Relaxed crystal structures

KSc2AsS2 (P-3m1), relaxed in r2SCAN:
{"group": "P-3m1", "cell": {"a": 3.85, "c": 10.436}, "sites": [["K", "1a", 0, 0, 0], ["S", "2d", "1/3", "2/3", 0.2137], ["Sc", "2d", "2/3", "1/3", 0.3447], ["As", "1b", 0, 0, 0.5]]}

AgPbScS3 (Imm2), relaxed in r2SCAN:
{"group": "Imm2", "cell": {"a": 3.892, "b": 5.368, "c": 13.078}, "sites": [["Sc", "2a", 0, 0, 0], ["Pb", "2a", 0, 0, 0.3168], ["Ag", "2a", 0, 0, 0.6211], ["S", "2b", 0, 0.5, -0.017], ["S", "2b", 0, 0.5, 0.3724], ["S", "2b", 0, 0.5, 0.6391]]}

NaPbScS3 (Imm2), relaxed in r2SCAN:
{"group": "Imm2", "cell": {"a": 3.841, "b": 5.635, "c": 12.527}, "sites": [["Sc", "2a", 0, 0, 0], ["Pb", "2a", 0, 0, 0.3322], ["Na", "2a", 0, 0, 0.6672], ["S", "2b", 0, 0.5, -0.0052], ["S", "2b", 0, 0.5, 0.3564], ["S", "2b", 0, 0.5, 0.6348]]}

Ca2ScAsS2 (I4/mmm), relaxed in r2SCAN:
{"group": "I4/mmm", "cell": {"a": 3.955, "c": 16.983}, "sites": [["Sc", "2a", 0, 0, 0], ["As", "2b", 0, 0, 0.5], ["S", "4e", 0, 0, 0.1624], ["Ca", "4e", 0, 0, 0.3316]]}

Sr2ScAsS2 (I4/mmm), relaxed in r2SCAN:
{"group": "I4/mmm", "cell": {"a": 4.121, "c": 17.688}, "sites": [["Sc", "2a", 0, 0, 0], ["As", "2b", 0, 0, 0.5], ["S", "4e", 0, 0, 0.1574], ["Sr", "4e", 0, 0, 0.3326]]}

Sr2ScAsS2 (I4/mmm), relaxed in HSE06:
{"group": "I4/mmm", "cell": {"a": 4.112, "c": 17.67}, "sites": [["Sc", "2a", 0, 0, 0], ["As", "2b", 0, 0, 0.5], ["S", "4e", 0, 0, 0.1569], ["Sr", "4e", 0, 0, 0.3327]]}

ScTaS4 (P2/m), relaxed in r2SCAN:
{"group": "P2/m", "cell": {"a": 6.251, "b": 3.558, "c": 6.006, "beta": 89.81}, "sites": [["Ta", "1a", 0, 0, 0], ["Sc", "1e", 0.5, 0.5, 0], ["S", "2m", 0.3149, 0, 0.2345], ["S", "2n", 0.8449, 0.5, 0.2375]]}

ScNbS4 (P2), relaxed in r2SCAN:
{"group": "P2", "cell": {"a": 6.258, "b": 3.588, "c": 5.988, "beta": 90.3}, "sites": [["Nb", "1a", 0, 0.05, 0], ["Sc", "1c", 0.5, 0.4813, 0], ["S", "2e", 0.3163, -0.0178, 0.2329], ["S", "2e", 0.8429, 0.4765, 0.2437]]}

NbS2 (P63/mmc), no spin, relaxed in r2SCAN:
{"group": "P6_3/mmc", "cell": {"a": 3.351, "c": 12.495}, "sites": [["Nb", "2b", 0, 0, 0.25], ["S", "4f", "1/3", "2/3", 0.1259]]}

ScTaS4 (P2), relaxed in r2SCAN:
{"group": "P2", "cell": {"a": 6.261, "b": 3.571, "c": 6.042, "beta": 90.08}, "sites": [["Ta", "1a", 0, 0.05, 0], ["Sc", "1c", 0.5, 0.4982, 0], ["S", "2e", 0.3149, -0.0007, 0.2314], ["S", "2e", 0.8443, 0.4941, 0.2392]]}

ScTaS4 (I-4), relaxed in r2SCAN:
{"group": "I-4", "cell": {"a": 5.792, "c": 10.449}, "sites": [["Ta", "2a", 0, 0, 0], ["Sc", "2c", 0, 0.5, 0.25], ["S", "8g", 0.2306, 0.2305, 0.1215]]}

ScTaS4 (C2), relaxed in r2SCAN:
{"group": "C2", "cell": {"a": 13.548, "b": 3.573, "c": 6.257, "beta": 116.84}, "sites": [["Ta", "2a", 0, 0.05, 0], ["Sc", "2b", 0, 0.498, 0.5], ["S", "4c", 0.1154, -0.0011, 0.7984], ["S", "4c", 0.1197, 0.4942, 0.2728]]}
